Relaxed structures: Pbca HfO2(010) on Fd-3m ZnAl2S4(100)

2 cells of HfO2(010) on 1 of ZnAl2S4(100), with [101] along [011]; the film is strained by −0.9% and −4.3% in the plane and +2.4% along its normal. The learned potential PET-MAD placed the film on the substrate, for up to three pairs of terminations. DFT then relaxed up to 6 Å on each side of the interface, with the rest of the substrate held and the rest of the film rigid, and the same atoms of each slab alone.

The interface (16 Al, 32 Hf, 64 O, 32 S and 8 Zn atoms), relaxed in r2SCAN+rVV10:
152
Lattice="7.0583 0 0 0 7.0583 0 0 0 56" pbc="T T F"
S 6.508 1.681 7.393
S 4.134 5.443 7.833
Al 5.408 0.062 8.271
Zn 6.99 2.797 9.248
S 1.976 0.064 10.087
Al 3.59 5.366 10.093
S 1.865 3.522 10.337
S 5.212 0.098 10.522
S 5.11 3.474 10.482
Al 3.441 1.74 10.684
Zn 0.277 0.055 11.624
S 3.499 5.2 12.698
S 3.484 1.966 12.939
Al 1.733 3.616 12.856
Al 5.269 3.596 12.861
S 7.054 5.215 12.945
S 0.013 1.943 12.962
Zn 3.529 0 14.116
S 1.635 3.529 15.272
S 5.423 3.529 15.272
Al 0 1.765 15.364
Al 0 5.294 15.364
S 1.635 0 15.456
S 5.423 0 15.456
Zn 3.529 3.529 16.612
S 0 1.635 17.768
S 0 5.423 17.768
Al 1.765 0 17.86
Al 5.294 0 17.86
S 3.529 1.635 17.951
S 3.529 5.423 17.951
Zn 0 3.529 19.107
S 1.894 0 20.263
S 5.164 0 20.263
Al 3.529 1.765 20.355
S 1.894 3.529 20.447
S 5.164 3.529 20.447
Al 3.529 5.294 20.355
Zn 0 0 21.603
S 3.539 1.904 22.774
Al 5.245 3.593 22.849
S 3.526 5.217 22.786
S 7.02 1.93 22.851
Al 1.749 3.569 22.875
S 7.034 5.196 22.971
Zn 3.812 0.047 24.162
Al 0.011 1.749 25.126
S 1.643 3.475 25.205
S 5.395 3.547 25.334
S 1.713 7.018 25.438
Al 0.042 5.211 25.455
S 5.585 0.039 25.664
Zn 3.998 3.987 27.094
Al 2.466 0.008 27.546
S 0.297 4.648 27.812
S 2.744 2.215 27.97
O 3.553 5.783 28.043
O 1.465 0.109 28.991
O 6.002 1.232 29.02
O 4.882 3.795 28.982
Hf 0.615 1.809 29.83
Hf 4.439 2.124 29.941
Hf 4.19 5.392 29.939
Hf 0.698 5.571 29.95
O 4.189 0.182 30.917
O 0.663 3.677 30.863
O 6.002 5.581 30.913
O 2.541 2.019 30.975
O 2.453 5.471 31.091
O 0.659 0.239 31.338
O 6.019 2.033 31.422
O 4.22 3.778 31.396
Hf 5.856 0.164 32.34
Hf 2.549 0.343 32.267
Hf 2.343 3.627 32.304
Hf 6.102 3.871 32.342
O 0.73 4.694 33.216
O 4.222 1.135 33.271
O 1.56 1.969 33.271
O 5.092 5.518 33.271
O 6.845 0.214 34.119
O 6.018 2.919 34.126
O 3.318 3.736 34.107
O 2.482 6.403 34.065
Hf 0.581 1.879 35.048
Hf 4.341 2.113 35.047
Hf 4.11 5.408 35.048
Hf 0.812 5.643 35.047
O 4.28 0.244 36.012
O 2.449 1.944 36.012
O 0.751 3.773 36.012
O 5.978 5.473 36.012
O 0.743 0.251 36.456
O 5.971 1.952 36.456
O 4.272 3.78 36.456
O 2.442 5.481 36.456
Hf 5.91 0.084 37.422
Hf 2.612 0.314 37.419
Hf 2.381 3.613 37.422
Hf 6.141 3.844 37.419
O 3.389 1.986 38.369
O 0.704 2.83 38.364
O 6.918 5.516 38.369
O 4.233 6.359 38.364
O 1.624 0.223 39.204
O 5.997 1.067 39.207
O 5.153 3.752 39.204
O 2.468 4.596 39.207
Hf 0.619 1.845 40.149
Hf 4.148 5.374 40.149
Hf 4.378 2.08 40.152
Hf 0.849 5.609 40.152
O 4.206 0.186 41.115
O 2.509 2.017 41.115
O 0.677 3.716 41.115
O 6.038 5.546 41.115
O 0.687 0.178 41.559
O 6.045 2.008 41.559
O 4.216 3.707 41.559
O 2.516 5.537 41.559
Hf 5.875 0.116 42.522
Hf 2.578 0.348 42.524
Hf 2.346 3.645 42.522
Hf 6.107 3.877 42.524
O 4.256 1.126 43.477
O 1.566 1.967 43.476
O 0.727 4.655 43.477
O 5.095 5.496 43.476
O 6.878 0.195 44.312
O 6.028 2.874 44.312
O 3.349 3.724 44.312
O 2.499 6.404 44.312
Hf 0.565 1.842 45.268
Hf 4.381 2.129 45.267
Hf 4.094 5.371 45.268
Hf 0.852 5.658 45.267
O 4.217 0.244 46.174
O 2.45 2.007 46.174
O 0.688 3.773 46.174
O 5.979 5.537 46.174
O 0.804 0.251 46.723
O 5.972 1.889 46.722
O 4.333 3.78 46.723
O 2.443 5.419 46.722
Hf 2.753 0.357 47.609
Hf 2.337 3.469 47.611
Hf 6.282 3.886 47.609
Hf 5.866 6.998 47.611
O 3.227 2.01 48.609
O 0.68 2.991 48.604
O 6.756 5.54 48.609
O 4.209 6.52 48.604

The strained slab of Pbca HfO2(010) alone (32 Hf and 64 O atoms), relaxed in r2SCAN+rVV10:
96
Lattice="7.0583 0 0 0 7.0583 0 0 0 33.6" pbc="T T F"
O 1.489 0.263 7.012
O 5.955 1.201 7.011
O 5.019 3.793 7.012
O 2.426 4.729 7.012
Hf 0.553 1.723 7.975
Hf 4.496 2.137 7.975
Hf 4.082 5.252 7.975
Hf 0.967 5.666 7.975
O 4.183 0.14 8.878
O 2.55 2.035 8.878
O 0.654 3.669 8.879
O 6.079 5.564 8.878
O 0.665 0.256 9.418
O 5.963 2.024 9.417
O 4.194 3.785 9.418
O 2.434 5.553 9.418
Hf 5.842 0.095 10.322
Hf 2.595 0.376 10.323
Hf 2.313 3.624 10.322
Hf 6.123 3.905 10.323
O 4.242 1.131 11.273
O 1.559 1.977 11.274
O 0.713 4.661 11.274
O 5.088 5.506 11.274
O 6.834 0.219 12.119
O 6 2.914 12.119
O 3.305 3.748 12.119
O 2.471 6.443 12.119
Hf 0.566 1.89 13.062
Hf 4.326 2.125 13.061
Hf 4.095 5.419 13.062
Hf 0.797 5.654 13.061
O 4.265 0.255 14.026
O 2.434 1.956 14.026
O 0.736 3.784 14.026
O 5.963 5.485 14.026
O 0.728 0.262 14.47
O 5.956 1.963 14.47
O 4.257 3.791 14.47
O 2.427 5.492 14.47
Hf 5.896 0.095 15.436
Hf 2.597 0.326 15.433
Hf 2.366 3.624 15.436
Hf 6.126 3.855 15.433
O 3.374 1.998 16.383
O 0.689 2.841 16.378
O 6.903 5.527 16.383
O 4.218 6.371 16.378
O 1.609 0.235 17.218
O 5.982 1.079 17.221
O 5.138 3.764 17.218
O 2.453 4.608 17.221
Hf 0.604 1.857 18.163
Hf 4.363 2.091 18.166
Hf 4.133 5.386 18.163
Hf 0.834 5.62 18.166
O 4.191 0.198 19.129
O 2.494 2.028 19.129
O 0.662 3.727 19.129
O 6.023 5.558 19.129
O 0.672 0.19 19.573
O 6.03 2.019 19.573
O 4.201 3.719 19.573
O 2.501 5.548 19.573
Hf 5.86 0.128 20.536
Hf 2.562 0.359 20.538
Hf 2.331 3.657 20.536
Hf 6.092 3.888 20.538
O 4.241 1.138 21.491
O 1.551 1.978 21.49
O 0.712 4.667 21.491
O 5.08 5.507 21.49
O 6.863 0.206 22.325
O 6.013 2.886 22.326
O 3.334 3.735 22.325
O 2.484 6.415 22.326
Hf 0.55 1.853 23.282
Hf 4.366 2.141 23.281
Hf 4.079 5.383 23.282
Hf 0.837 5.67 23.281
O 4.202 0.255 24.188
O 2.434 2.019 24.188
O 0.673 3.784 24.188
O 5.964 5.548 24.188
O 0.789 0.263 24.737
O 5.957 1.901 24.735
O 4.318 3.792 24.737
O 2.428 5.43 24.735
Hf 2.738 0.369 25.623
Hf 2.322 3.481 25.625
Hf 6.267 3.898 25.623
Hf 5.851 7.01 25.625
O 3.212 2.022 26.623
O 0.665 3.002 26.618
O 6.741 5.551 26.623
O 4.194 6.532 26.618
